Relaxed structures from a DFT study of these cases:
- a 2-atom Ti cluster on Si(111), with one CH3 on each top Si atom
- a single Ti adatom on Si(111), with one CH3 on each top Si atom
- a 3-atom Ti cluster on Si(111), with one CH3 on each top Si atom
- a 4-atom Ti cluster on Si(111), with one CH3 on each top Si atom
- a 5-atom Ti cluster on Si(111), with one CH3 on each top Si atom
- a 6-atom Ti cluster on Si(111), with one CH3 on each top Si atom

They can include metastable forms and reference structures, such as a clean host or a free molecule. Learned potentials proposed many of the starting structures, and made any amorphous part.

A slab (C9H36Si54Ti3, net moment 4.2 μB), relaxed in rev-vdW-DF2 with the first 27 atoms held:
102
Lattice="11.531 0 0 -5.7655 9.9861 0 0 0 29.4" pbc="T T F"
H 1.919 1.111 2
H 5.762 1.111 2
H 9.606 1.111 2
H -0.003 4.44 2
H 3.841 4.44 2
H 7.684 4.44 2
H -1.925 7.769 2
H 1.919 7.769 2
H 5.762 7.769 2
Si 1.919 1.111 3.496
Si 5.762 1.111 3.496
Si 9.606 1.111 3.496
Si -0.003 4.44 3.496
Si 3.841 4.44 3.496
Si 7.684 4.44 3.496
Si -1.925 7.769 3.496
Si 1.919 7.769 3.496
Si 5.762 7.769 3.496
Si 3.841 0.002 4.28
Si 7.684 0.002 4.28
Si 11.528 0.002 4.28
Si 1.919 3.33 4.28
Si 5.762 3.33 4.28
Si 9.606 3.33 4.28
Si -0.003 6.659 4.28
Si 3.841 6.659 4.28
Si 7.684 6.659 4.28
Si 0 0.003 6.637
Si 3.841 0.001 6.633
Si 7.683 0 6.633
Si 1.916 3.333 6.636
Si 5.759 3.327 6.637
Si 9.606 3.326 6.637
Si -0.003 6.662 6.63
Si 3.844 6.662 6.637
Si 7.687 6.655 6.637
Si -0.003 2.221 7.428
Si 3.835 2.219 7.422
Si 7.681 2.217 7.421
Si -1.918 5.546 7.418
Si 5.764 5.546 7.426
Si 1.918 5.556 7.415
Si -3.842 8.876 7.419
Si -0.004 8.878 7.42
Si 3.841 8.884 7.42
Si -0.003 2.221 9.786
Si 3.835 2.207 9.779
Si 7.681 2.209 9.777
Si 5.762 5.547 9.79
Si -1.91 5.555 9.772
Si 1.909 5.561 9.768
Si -3.835 8.88 9.774
Si -0.004 8.878 9.774
Si 3.83 8.888 9.775
Si 3.827 4.436 10.536
Si 7.699 4.436 10.538
Si 5.761 7.779 10.534
Si 1.912 1.104 10.583
Si 5.756 1.106 10.576
Si 9.605 1.118 10.583
Si 0.006 4.439 10.58
Si -1.919 7.765 10.579
Si 1.917 7.777 10.577
C 1.894 1.042 12.501
C 5.688 1.073 12.488
C 9.572 1.157 12.502
C 3.746 4.424 12.456
C 7.792 4.383 12.455
C 0.082 4.455 12.498
C -1.877 7.716 12.493
C 1.922 7.84 12.492
C 5.769 7.796 12.451
H 4.675 0.813 12.825
H 8.705 3.862 12.77
H 2.784 4.019 12.798
H -1.207 6.916 12.84
H 2.261 8.826 12.838
H 5.863 8.816 12.846
H 2.449 0.167 12.87
H 6.382 0.328 12.903
H 10.106 0.298 12.934
H 0.862 0.968 12.877
H 8.538 1.134 12.878
H 2.349 1.939 12.946
H 5.935 2.046 12.94
H 10.048 2.072 12.882
H 0.646 3.587 12.87
H 4.503 3.764 12.949
H 6.993 3.768 12.939
H 0.581 5.364 12.864
H 3.758 5.45 12.889
H 7.873 5.387 12.933
H 2.594 7.091 12.935
H 6.651 7.261 12.871
H 4.834 7.392 12.892
H -2.869 7.522 12.928
H 0.917 7.666 12.9
H -1.512 8.664 12.911
H -0.917 4.42 12.955
Ti 5.785 5.355 13.743
Ti 5.746 4.125 15.772
Ti 5.861 6.386 15.877

A slab (C9H36Si54Ti4, net moment 4 μB), relaxed in r2SCAN+rVV10 with the first 27 atoms held:
103
Lattice="11.531 0 0 -5.7655 9.9861 0 0 0 29.4" pbc="T T F"
H 1.919 1.111 2
H 5.762 1.111 2
H 9.606 1.111 2
H -0.003 4.44 2
H 3.841 4.44 2
H 7.684 4.44 2
H -1.925 7.769 2
H 1.919 7.769 2
H 5.762 7.769 2
Si 1.919 1.111 3.496
Si 5.762 1.111 3.496
Si 9.606 1.111 3.496
Si -0.003 4.44 3.496
Si 3.841 4.44 3.496
Si 7.684 4.44 3.496
Si -1.925 7.769 3.496
Si 1.919 7.769 3.496
Si 5.762 7.769 3.496
Si 3.841 0.002 4.28
Si 7.684 0.002 4.28
Si 11.528 0.002 4.28
Si 1.919 3.33 4.28
Si 5.762 3.33 4.28
Si 9.606 3.33 4.28
Si -0.003 6.659 4.28
Si 3.841 6.659 4.28
Si 7.684 6.659 4.28
Si 3.834 0.004 6.628
Si 7.682 0.005 6.632
Si 11.528 0.003 6.629
Si 1.915 3.334 6.635
Si 5.759 3.331 6.633
Si 9.603 3.333 6.633
Si -0.003 6.661 6.635
Si 3.838 6.659 6.635
Si 7.682 6.662 6.629
Si -0.008 2.222 7.421
Si 3.833 2.222 7.422
Si 7.679 2.225 7.425
Si -1.931 5.555 7.42
Si 1.915 5.552 7.439
Si 5.76 5.553 7.421
Si -3.852 8.88 7.425
Si -0.012 8.885 7.415
Si 3.839 8.882 7.418
Si -0.006 2.218 9.773
Si 3.831 2.217 9.774
Si 7.679 2.229 9.777
Si -1.94 5.565 9.772
Si 1.916 5.558 9.8
Si 5.766 5.561 9.772
Si -3.853 8.884 9.778
Si -0.022 8.895 9.764
Si 3.85 8.893 9.768
Si -0.028 4.443 10.547
Si 1.91 7.806 10.532
Si 1.909 1.113 10.583
Si 5.755 1.122 10.576
Si 9.597 1.121 10.577
Si 3.852 4.436 10.553
Si 7.679 4.447 10.578
Si -1.933 7.78 10.58
Si 5.757 7.774 10.582
C 1.898 7.839 12.447
C 1.879 1.084 12.482
C 5.745 1.123 12.483
C 9.585 1.099 12.484
C -0.072 4.42 12.463
C 3.886 4.384 12.468
C 7.688 4.445 12.485
C 5.755 7.746 12.484
C -1.935 7.794 12.484
H 0.867 0.899 12.847
H 0.573 3.595 12.816
H 4.537 3.577 12.817
H 2.839 4.207 12.818
H -1.093 4.285 12.832
H 0.348 5.385 12.832
H 2.464 6.942 12.794
H 0.859 7.766 12.803
H 2.36 8.754 12.831
H 2.52 0.293 12.876
H 6.313 0.28 12.881
H 10.152 0.251 12.872
H 8.565 1.026 12.867
H 4.728 1.055 12.874
H 2.209 2.03 12.924
H 6.196 2.038 12.875
H 10.028 2.008 12.896
H 8.261 3.6 12.872
H 6.676 4.369 12.884
H 4.24 5.351 12.86
H 8.132 5.362 12.877
H 6.4 6.949 12.86
H -1.306 7.002 12.901
H 4.754 7.572 12.888
H -2.943 7.658 12.877
H -1.559 8.745 12.866
H 6.12 8.688 12.897
Ti 0.74 4.646 14.843
Ti 3.112 4.756 14.874
Ti 1.85 7.014 14.852
Ti 1.846 5.756 16.864

A slab (C9H36Si54Ti4, net moment 4 μB), relaxed in r2SCAN+rVV10 with the first 27 atoms held:
103
Lattice="11.531 0 0 -5.7655 9.9861 0 0 0 29.4" pbc="T T F"
H 1.919 1.111 2
H 5.762 1.111 2
H 9.606 1.111 2
H -0.003 4.44 2
H 3.841 4.44 2
H 7.684 4.44 2
H -1.925 7.769 2
H 1.919 7.769 2
H 5.762 7.769 2
Si 1.919 1.111 3.496
Si 5.762 1.111 3.496
Si 9.606 1.111 3.496
Si -0.003 4.44 3.496
Si 3.841 4.44 3.496
Si 7.684 4.44 3.496
Si -1.925 7.769 3.496
Si 1.919 7.769 3.496
Si 5.762 7.769 3.496
Si 3.841 0.002 4.28
Si 7.684 0.002 4.28
Si 11.528 0.002 4.28
Si 1.919 3.33 4.28
Si 5.762 3.33 4.28
Si 9.606 3.33 4.28
Si -0.003 6.659 4.28
Si 3.841 6.659 4.28
Si 7.684 6.659 4.28
Si 3.839 0.003 6.625
Si 7.682 0.004 6.632
Si 11.525 0.002 6.631
Si 1.913 3.333 6.633
Si 5.759 3.33 6.631
Si 9.602 3.331 6.632
Si -0.007 6.659 6.633
Si 3.835 6.659 6.635
Si 7.68 6.658 6.631
Si -0.009 2.221 7.423
Si 3.833 2.22 7.418
Si 7.678 2.224 7.425
Si 5.755 5.549 7.423
Si -1.931 5.552 7.423
Si 1.912 5.552 7.432
Si -3.848 8.881 7.414
Si -0.01 8.882 7.418
Si 3.835 8.88 7.423
Si -0.011 2.227 9.774
Si 3.833 2.213 9.769
Si 7.68 2.227 9.778
Si 5.758 5.545 9.775
Si -1.931 5.552 9.774
Si 1.905 5.553 9.789
Si -3.837 8.889 9.762
Si -0.015 8.89 9.768
Si 3.836 8.891 9.777
Si 5.77 7.776 10.528
Si 1.905 1.116 10.573
Si 5.756 1.12 10.574
Si 9.598 1.122 10.582
Si -0.021 4.441 10.585
Si 3.829 4.43 10.552
Si 7.679 4.444 10.582
Si -1.929 7.77 10.572
Si 1.903 7.788 10.555
C 5.783 7.764 12.444
C 1.885 1.091 12.479
C 5.735 1.126 12.48
C 9.575 1.116 12.486
C -0.044 4.411 12.486
C 3.811 4.386 12.467
C 7.676 4.45 12.487
C -1.924 7.769 12.478
C 1.859 7.807 12.47
H 4.424 3.563 12.846
H 2.775 4.274 12.819
H 4.21 5.358 12.841
H 2.473 6.948 12.834
H 6.426 6.949 12.8
H 4.738 7.579 12.784
H 0.83 7.695 12.826
H 2.284 8.746 12.848
H 6.143 8.719 12.839
H 2.492 0.272 12.869
H 6.335 0.309 12.884
H 10.126 0.266 12.896
H 0.867 0.966 12.855
H 4.718 1.013 12.861
H 8.552 1.052 12.863
H 2.274 2.022 12.893
H 10.019 2.027 12.891
H 6.141 2.06 12.873
H 0.501 3.546 12.869
H 8.237 3.603 12.884
H -1.066 4.349 12.863
H 6.662 4.397 12.889
H 0.422 5.298 12.924
H 8.135 5.361 12.877
H -1.319 6.948 12.868
H -2.934 7.653 12.875
H -1.519 8.704 12.871
Ti 3.637 5.217 14.939
Ti 5.066 7.297 14.912
Ti 2.546 7.33 14.963
Ti 3.956 6.694 16.964

A slab (C9H36Si54Ti4, net moment 4 μB), relaxed in r2SCAN+rVV10 with the first 27 atoms held:
103
Lattice="11.531 0 0 -5.7655 9.9861 0 0 0 29.4" pbc="T T F"
H 1.919 1.111 2
H 5.762 1.111 2
H 9.606 1.111 2
H -0.003 4.44 2
H 3.841 4.44 2
H 7.684 4.44 2
H -1.925 7.769 2
H 1.919 7.769 2
H 5.762 7.769 2
Si 1.919 1.111 3.496
Si 5.762 1.111 3.496
Si 9.606 1.111 3.496
Si -0.003 4.44 3.496
Si 3.841 4.44 3.496
Si 7.684 4.44 3.496
Si -1.925 7.769 3.496
Si 1.919 7.769 3.496
Si 5.762 7.769 3.496
Si 3.841 0.002 4.28
Si 7.684 0.002 4.28
Si 11.528 0.002 4.28
Si 1.919 3.33 4.28
Si 5.762 3.33 4.28
Si 9.606 3.33 4.28
Si -0.003 6.659 4.28
Si 3.841 6.659 4.28
Si 7.684 6.659 4.28
Si 3.838 0.005 6.633
Si 7.684 0.004 6.63
Si 11.521 0.004 6.629
Si 1.915 3.332 6.633
Si 5.759 3.333 6.634
Si 9.602 3.335 6.636
Si -0.007 6.66 6.636
Si 3.838 6.662 6.63
Si 7.684 6.661 6.636
Si -0.011 2.222 7.423
Si 3.835 2.225 7.426
Si 7.678 2.222 7.423
Si -1.929 5.553 7.442
Si 1.916 5.553 7.421
Si 5.756 5.555 7.422
Si -3.856 8.885 7.416
Si -0.005 8.883 7.42
Si 3.835 8.88 7.426
Si -0.014 2.218 9.775
Si 3.834 2.229 9.779
Si 7.68 2.218 9.775
Si -1.928 5.56 9.805
Si 1.922 5.562 9.773
Si 5.746 5.565 9.774
Si -3.867 8.896 9.765
Si 0.005 8.894 9.771
Si 3.833 8.884 9.78
Si 7.658 4.442 10.55
Si -1.936 7.808 10.535
Si 1.91 1.124 10.578
Si 5.752 1.122 10.58
Si 9.595 1.113 10.585
Si 0.009 4.438 10.555
Si 3.833 4.447 10.58
Si 1.912 7.775 10.585
Si 5.753 7.781 10.583
C -1.95 7.845 12.45
C 1.899 1.126 12.486
C 5.739 1.1 12.487
C 9.566 1.085 12.485
C 0.042 4.387 12.471
C 3.844 4.447 12.487
C 7.614 4.418 12.467
C 1.909 7.748 12.487
C 5.751 7.795 12.487
H 0.69 3.579 12.824
H 8.263 3.595 12.818
H -1.007 4.211 12.816
H 6.592 4.277 12.837
H 8.028 5.385 12.836
H -1.385 6.947 12.798
H -2.989 7.774 12.806
H -1.488 8.76 12.833
H 2.465 0.282 12.884
H 6.305 0.251 12.875
H 10.207 0.294 12.878
H 8.555 0.901 12.853
H 4.719 1.028 12.87
H 0.882 1.06 12.876
H 2.352 2.04 12.877
H 6.183 2.008 12.899
H 9.898 2.031 12.926
H 4.418 3.603 12.874
H 2.831 4.371 12.888
H 0.394 5.354 12.863
H 4.287 5.365 12.879
H 2.558 6.954 12.863
H 6.378 7.002 12.904
H 0.909 7.568 12.891
H 4.742 7.662 12.881
H 2.27 8.691 12.899
H 6.13 8.746 12.869
Ti 8.425 4.65 14.838
Ti -0.73 4.769 14.865
Ti -1.996 7.022 14.85
Ti -2.004 5.761 16.859

A slab (C9H36Si54Ti4, net moment 5.5 μB), relaxed in r2SCAN+rVV10 with the first 27 atoms held:
103
Lattice="11.531 0 0 -5.7655 9.9861 0 0 0 29.4" pbc="T T F"
H 1.919 1.111 2
H 5.762 1.111 2
H 9.606 1.111 2
H -0.003 4.44 2
H 3.841 4.44 2
H 7.684 4.44 2
H -1.925 7.769 2
H 1.919 7.769 2
H 5.762 7.769 2
Si 1.919 1.111 3.496
Si 5.762 1.111 3.496
Si 9.606 1.111 3.496
Si -0.003 4.44 3.496
Si 3.841 4.44 3.496
Si 7.684 4.44 3.496
Si -1.925 7.769 3.496
Si 1.919 7.769 3.496
Si 5.762 7.769 3.496
Si 3.841 0.002 4.28
Si 7.684 0.002 4.28
Si 11.528 0.002 4.28
Si 1.919 3.33 4.28
Si 5.762 3.33 4.28
Si 9.606 3.33 4.28
Si -0.003 6.659 4.28
Si 3.841 6.659 4.28
Si 7.684 6.659 4.28
Si 3.841 0.001 6.629
Si 7.685 0.005 6.624
Si 11.529 0.002 6.629
Si 1.92 3.331 6.627
Si 5.765 3.328 6.624
Si 9.603 3.329 6.624
Si -0.003 6.658 6.627
Si 3.84 6.659 6.627
Si 7.684 6.659 6.629
Si -0.006 2.223 7.392
Si 3.843 2.221 7.395
Si 7.684 2.22 7.405
Si -1.925 5.547 7.396
Si 1.919 5.549 7.4
Si 5.761 5.546 7.394
Si -3.846 8.878 7.409
Si 0 8.878 7.394
Si 3.839 8.88 7.395
Si -0.019 2.231 9.737
Si 3.855 2.228 9.742
Si -1.926 5.535 9.743
Si 1.919 5.549 9.748
Si 5.762 5.531 9.74
Si 0.013 8.886 9.74
Si 3.828 8.886 9.742
Si 7.684 2.221 9.754
Si -3.845 8.878 9.767
Si 1.916 1.136 10.487
Si 5.765 1.111 10.543
Si 9.605 1.113 10.541
Si 0 4.443 10.536
Si 3.837 4.44 10.537
Si 7.683 4.438 10.543
Si -1.902 7.758 10.494
Si 1.92 7.764 10.537
Si 5.743 7.755 10.489
C 9.617 1.126 12.449
C 1.918 1.175 12.415
C -0.004 4.448 12.447
C 3.832 4.43 12.448
C -1.869 7.731 12.421
C 5.706 7.74 12.418
C 1.929 7.766 12.448
C 5.772 1.095 12.45
C 7.667 4.438 12.451
H 2.51 0.293 12.744
H 6.407 0.292 12.831
H 0.882 1.079 12.774
H 2.363 2.103 12.788
H 9.992 2.078 12.83
H 0.584 3.618 12.843
H 4.425 3.602 12.841
H 2.816 4.334 12.836
H 6.656 4.285 12.832
H -1.018 4.356 12.842
H 0.43 5.372 12.835
H 4.25 5.355 12.85
H -1.272 6.892 12.791
H 2.516 6.931 12.836
H 6.304 6.887 12.776
H -2.924 7.635 12.757
H 0.917 7.67 12.845
H 4.678 7.663 12.788
H -1.452 8.683 12.784
H 2.353 8.693 12.841
H 6.174 8.692 12.752
H 10.252 0.334 12.856
H 4.77 0.942 12.861
H 8.612 0.982 12.851
H 6.152 2.035 12.853
H 8.294 3.638 12.851
H 8.034 5.382 12.862
Ti 1.899 0.345 14.807
Ti 6.476 8.085 14.805
Ti -2.597 8.224 14.824
Ti -3.904 8.916 16.826

A slab (C9H36Si54Ti4, net moment 5.4 μB), relaxed in r2SCAN+rVV10 with the first 27 atoms held:
103
Lattice="11.531 0 0 -5.7655 9.9861 0 0 0 29.4" pbc="T T F"
H 1.919 1.111 2
H 5.762 1.111 2
H 9.606 1.111 2
H -0.003 4.44 2
H 3.841 4.44 2
H 7.684 4.44 2
H -1.925 7.769 2
H 1.919 7.769 2
H 5.762 7.769 2
Si 1.919 1.111 3.496
Si 5.762 1.111 3.496
Si 9.606 1.111 3.496
Si -0.003 4.44 3.496
Si 3.841 4.44 3.496
Si 7.684 4.44 3.496
Si -1.925 7.769 3.496
Si 1.919 7.769 3.496
Si 5.762 7.769 3.496
Si 3.841 0.002 4.28
Si 7.684 0.002 4.28
Si 11.528 0.002 4.28
Si 1.919 3.33 4.28
Si 5.762 3.33 4.28
Si 9.606 3.33 4.28
Si -0.003 6.659 4.28
Si 3.841 6.659 4.28
Si 7.684 6.659 4.28
Si -0.001 0.003 6.627
Si 3.84 0.001 6.619
Si 7.686 0.005 6.627
Si 1.916 3.33 6.627
Si 5.763 3.328 6.627
Si 9.606 3.33 6.627
Si -0.005 6.659 6.627
Si 3.84 6.659 6.629
Si 7.686 6.656 6.627
Si -0.005 2.221 7.403
Si 3.838 2.217 7.391
Si 7.685 2.222 7.403
Si -1.924 5.548 7.403
Si 5.763 5.547 7.399
Si 1.917 5.55 7.401
Si -3.843 8.877 7.391
Si -0.004 8.882 7.39
Si 3.843 8.88 7.398
Si 3.837 2.201 9.735
Si 5.772 5.539 9.749
Si -3.827 8.885 9.736
Si -0.019 8.892 9.734
Si 3.844 8.891 9.748
Si -0.004 2.222 9.752
Si 7.686 2.223 9.752
Si -1.923 5.548 9.752
Si 1.907 5.548 9.751
Si 1.913 1.109 10.536
Si 5.764 1.118 10.535
Si 9.605 1.119 10.545
Si -0.008 4.436 10.546
Si 3.836 4.421 10.489
Si 7.692 4.437 10.546
Si -1.92 7.764 10.537
Si 1.906 7.785 10.486
Si 5.781 7.773 10.485
C 1.908 1.086 12.447
C 5.747 1.13 12.446
C 3.823 4.383 12.416
C -1.896 7.772 12.447
C 1.891 7.818 12.413
C 5.814 7.77 12.412
C 9.59 1.117 12.455
C -0.002 4.423 12.456
C 7.697 4.449 12.456
H 4.209 5.374 12.749
H 2.561 6.987 12.737
H 4.765 7.582 12.736
H 2.515 0.264 12.832
H 0.893 0.97 12.832
H 4.732 1.016 12.831
H 8.569 1.044 12.838
H 6.157 2.066 12.833
H 0.568 3.574 12.841
H 4.457 3.575 12.797
H 2.789 4.25 12.765
H 8.146 5.366 12.842
H -1.289 6.951 12.833
H 6.465 6.954 12.758
H 0.877 7.67 12.802
H -1.487 8.708 12.832
H 6.175 8.729 12.799
H 2.294 8.778 12.761
H 6.351 0.316 12.851
H 10.158 0.277 12.863
H 2.309 2.015 12.855
H 10.025 2.035 12.854
H 8.271 3.61 12.854
H -1.016 4.345 12.853
H 6.685 4.379 12.863
H 0.444 5.332 12.868
H -2.901 7.657 12.857
Ti 3.704 5.236 14.815
Ti 5.145 7.285 14.809
Ti 2.622 7.415 14.814
Ti 3.885 6.692 16.826

A slab (C9H36Si54Ti4, net moment 2 μB), relaxed in r2SCAN+rVV10 with the first 27 atoms held:
103
Lattice="11.531 0 0 -5.7655 9.9861 0 0 0 29.4" pbc="T T F"
H 1.919 1.111 2
H 5.762 1.111 2
H 9.606 1.111 2
H -0.003 4.44 2
H 3.841 4.44 2
H 7.684 4.44 2
H -1.925 7.769 2
H 1.919 7.769 2
H 5.762 7.769 2
Si 1.919 1.111 3.496
Si 5.762 1.111 3.496
Si 9.606 1.111 3.496
Si -0.003 4.44 3.496
Si 3.841 4.44 3.496
Si 7.684 4.44 3.496
Si -1.925 7.769 3.496
Si 1.919 7.769 3.496
Si 5.762 7.769 3.496
Si 3.841 0.002 4.28
Si 7.684 0.002 4.28
Si 11.528 0.002 4.28
Si 1.919 3.33 4.28
Si 5.762 3.33 4.28
Si 9.606 3.33 4.28
Si -0.003 6.659 4.28
Si 3.841 6.659 4.28
Si 7.684 6.659 4.28
Si -0.002 0.003 6.627
Si 3.841 0 6.628
Si -1.924 3.336 6.628
Si 1.913 3.334 6.628
Si 5.748 3.334 6.628
Si -0.001 6.661 6.629
Si 3.837 6.656 6.628
Si 7.681 6.659 6.628
Si 1.922 9.984 6.629
Si -0.008 2.223 7.409
Si 3.83 2.22 7.404
Si 7.678 2.224 7.394
Si 5.758 5.549 7.409
Si -1.925 5.555 7.406
Si 1.917 5.55 7.422
Si -3.847 8.878 7.407
Si 0 8.88 7.411
Si 3.844 8.876 7.404
Si 3.828 2.231 9.748
Si 7.692 2.212 9.732
Si 3.844 8.861 9.749
Si 0 2.227 9.756
Si -1.914 5.548 9.751
Si 1.918 5.549 9.776
Si 5.753 5.542 9.756
Si -3.845 8.876 9.754
Si 0.008 8.876 9.759
Si 1.912 1.108 10.542
Si 9.637 1.084 10.547
Si -1.921 7.773 10.543
Si 5.77 7.758 10.542
Si 5.721 1.104 10.561
Si -0.006 4.441 10.557
Si 3.837 4.435 10.556
Si 7.685 4.477 10.567
Si 1.926 7.77 10.556
C 1.849 1.087 12.447
Ti 7.673 2.238 12.364
C 5.806 7.72 12.448
C -1.913 7.836 12.448
C 5.67 1.114 12.456
C 9.637 1.063 12.457
C 3.839 4.371 12.458
C -0.067 4.472 12.457
C 7.705 4.52 12.462
C 1.981 7.808 12.456
H 5.564 0.063 12.79
H 1.15 0.323 12.79
H 10.616 1.483 12.765
H 4.756 1.65 12.764
H 1.517 2.049 12.842
H 3.098 3.651 12.813
H -0.835 3.79 12.837
H 4.815 4.053 12.838
H -2.898 5.043 12.767
H 6.856 5.139 12.795
H -0.317 5.473 12.812
H 5.15 6.941 12.839
H 2.97 7.515 12.814
H 6.818 7.518 12.801
H -0.918 7.631 12.847
H -2.215 8.827 12.79
H 1.784 8.816 12.834
H 3.866 9.983 12.763
H 2.826 0.862 12.876
H 0.89 4.195 12.902
H 3.594 5.34 12.897
H -2.606 7.11 12.872
H 1.254 7.125 12.898
H 5.487 8.674 12.87
Ti 6.521 1.464 14.439
Ti 9.022 1.445 14.48
Ti 7.843 3.595 14.458
H 7.756 0.312 15.279
H 9.442 3.066 15.335
H 6.307 3.061 15.416

A slab (C9H36Si54Ti4, net moment 4 μB), relaxed in r2SCAN+rVV10 with the first 27 atoms held:
103
Lattice="11.531 0 0 -5.7655 9.9861 0 0 0 29.4" pbc="T T F"
H 1.919 1.111 2
H 5.762 1.111 2
H 9.606 1.111 2
H -0.003 4.44 2
H 3.841 4.44 2
H 7.684 4.44 2
H -1.925 7.769 2
H 1.919 7.769 2
H 5.762 7.769 2
Si 1.919 1.111 3.496
Si 5.762 1.111 3.496
Si 9.606 1.111 3.496
Si -0.003 4.44 3.496
Si 3.841 4.44 3.496
Si 7.684 4.44 3.496
Si -1.925 7.769 3.496
Si 1.919 7.769 3.496
Si 5.762 7.769 3.496
Si 3.841 0.002 4.28
Si 7.684 0.002 4.28
Si 11.528 0.002 4.28
Si 1.919 3.33 4.28
Si 5.762 3.33 4.28
Si 9.606 3.33 4.28
Si -0.003 6.659 4.28
Si 3.841 6.659 4.28
Si 7.684 6.659 4.28
Si 3.841 0.002 6.629
Si 7.686 0.002 6.628
Si 11.527 0.003 6.629
Si 1.92 3.33 6.629
Si 5.764 3.33 6.628
Si 9.604 3.329 6.626
Si -0.002 6.659 6.628
Si 3.842 6.659 6.628
Si 7.681 6.66 6.626
Si -0.005 2.223 7.412
Si 3.843 2.221 7.412
Si 7.684 2.22 7.414
Si -1.928 5.55 7.401
Si 1.921 5.55 7.413
Si 5.763 5.548 7.415
Si -3.848 8.879 7.411
Si -0.002 8.878 7.412
Si 3.841 8.877 7.415
Si -1.933 5.547 9.747
Si -0.008 2.216 9.762
Si 3.846 2.224 9.76
Si 7.686 2.22 9.764
Si 1.929 5.554 9.763
Si 5.763 5.55 9.765
Si -3.855 8.88 9.76
Si 0.006 8.884 9.762
Si 3.842 8.879 9.765
Si 1.923 1.116 10.537
Si -0.002 4.446 10.52
Si -1.923 7.77 10.521
Si 5.764 1.115 10.557
Si 9.604 1.109 10.562
Si 3.845 4.439 10.56
Si 7.683 4.437 10.557
Si 1.921 7.77 10.561
Si 5.76 7.767 10.56
C 1.907 1.127 12.444
C -0.048 4.511 12.439
C -1.926 7.736 12.44
C 5.774 1.102 12.459
C 9.611 1.094 12.465
C 3.854 4.431 12.462
C 7.692 4.423 12.464
C 1.923 7.766 12.467
C 5.766 7.758 12.464
H 6.404 0.296 12.84
H 10.195 0.254 12.848
H 0.892 0.978 12.824
H 2.276 2.081 12.834
H 4.477 3.62 12.846
H 8.293 3.597 12.848
H -1.085 4.424 12.783
H 0.361 5.465 12.785
H -1.305 6.913 12.803
H -2.957 7.606 12.799
H -1.548 8.69 12.839
H 2.538 0.332 12.856
H 4.771 0.955 12.867
H 8.599 1.006 12.865
H 6.159 2.041 12.86
H 10.052 2.005 12.88
H 0.553 3.678 12.856
H 2.852 4.29 12.876
H 6.681 4.309 12.859
H 4.246 5.369 12.86
H 8.102 5.35 12.872
H 2.515 6.936 12.858
H 6.349 6.92 12.853
H 0.911 7.671 12.867
H 4.754 7.667 12.862
H 2.346 8.692 12.861
H 6.201 8.674 12.871
Ti 0.091 4.064 15.06
Ti -2.171 7.962 15.131
Ti 0.961 2.462 15.508
Ti -3.123 9.501 15.651

A slab (C9H36Si54Ti4, net moment 1.9 μB), relaxed in PBEsol with the first 27 atoms held:
103
Lattice="11.531 0 0 -5.7655 9.9861 0 0 0 29.4" pbc="T T F"
H 1.919 1.111 2
H 5.762 1.111 2
H 9.606 1.111 2
H -0.003 4.44 2
H 3.841 4.44 2
H 7.684 4.44 2
H -1.925 7.769 2
H 1.919 7.769 2
H 5.762 7.769 2
Si 1.919 1.111 3.496
Si 5.762 1.111 3.496
Si 9.606 1.111 3.496
Si -0.003 4.44 3.496
Si 3.841 4.44 3.496
Si 7.684 4.44 3.496
Si -1.925 7.769 3.496
Si 1.919 7.769 3.496
Si 5.762 7.769 3.496
Si 3.841 0.002 4.28
Si 7.684 0.002 4.28
Si 11.528 0.002 4.28
Si 1.919 3.33 4.28
Si 5.762 3.33 4.28
Si 9.606 3.33 4.28
Si -0.003 6.659 4.28
Si 3.841 6.659 4.28
Si 7.684 6.659 4.28
Si 3.84 0.001 6.627
Si 7.686 -0.001 6.624
Si 11.524 0.002 6.624
Si 1.92 3.327 6.627
Si 5.763 3.326 6.626
Si 9.603 3.327 6.622
Si 0 6.658 6.625
Si 3.845 6.658 6.624
Si 7.677 6.661 6.622
Si -0.005 2.221 7.4
Si 3.842 2.218 7.407
Si 7.685 2.217 7.405
Si 1.924 5.548 7.397
Si 5.763 5.544 7.403
Si -1.93 5.55 7.381
Si -3.851 8.881 7.4
Si -0.002 8.877 7.399
Si 3.841 8.875 7.404
Si -0.014 2.215 9.75
Si -1.944 5.545 9.722
Si 5.762 5.546 9.75
Si 1.938 5.556 9.743
Si -3.863 8.882 9.749
Si 0.01 8.885 9.746
Si 3.848 2.224 9.756
Si 7.686 2.215 9.751
Si 3.843 8.878 9.751
Si 1.92 1.121 10.525
Si 5.766 1.112 10.547
Si 7.681 4.432 10.538
Si -0.005 4.457 10.47
Si -1.924 7.768 10.48
Si 1.923 7.769 10.543
Si 5.756 7.76 10.546
Si 9.602 1.105 10.552
Si 3.846 4.437 10.551
C 1.889 1.128 12.447
C 5.809 1.091 12.449
C 7.715 4.41 12.446
C -0.042 4.521 12.392
C -1.953 7.756 12.405
C 9.625 1.062 12.457
C 3.879 4.426 12.453
C 5.759 7.72 12.451
C 1.926 7.756 12.451
H 0.633 3.677 12.736
H -1.08 4.362 12.749
H 0.329 5.505 12.737
H -3.008 7.603 12.734
H -1.632 8.778 12.744
H 10.205 0.196 12.817
H 2.582 0.334 12.822
H 6.518 0.329 12.808
H 0.863 0.922 12.808
H 2.214 2.12 12.828
H 6.134 2.064 12.85
H 4.567 3.649 12.82
H 8.351 3.59 12.816
H 4.224 5.394 12.849
H 2.546 6.932 12.838
H 6.34 6.86 12.822
H -1.294 6.966 12.809
H 4.735 7.622 12.846
H 4.826 0.856 12.899
H 8.607 0.977 12.868
H 10.09 1.964 12.897
H 2.89 4.213 12.902
H 6.703 4.259 12.854
H 8.102 5.356 12.858
H 0.907 7.631 12.855
H 6.205 8.628 12.892
H 2.327 8.699 12.853
Ti 0.29 3.99 14.738
Ti -2.258 8.324 14.774
Ti 1.15 2.374 15.116
Ti -3.184 9.905 15.139
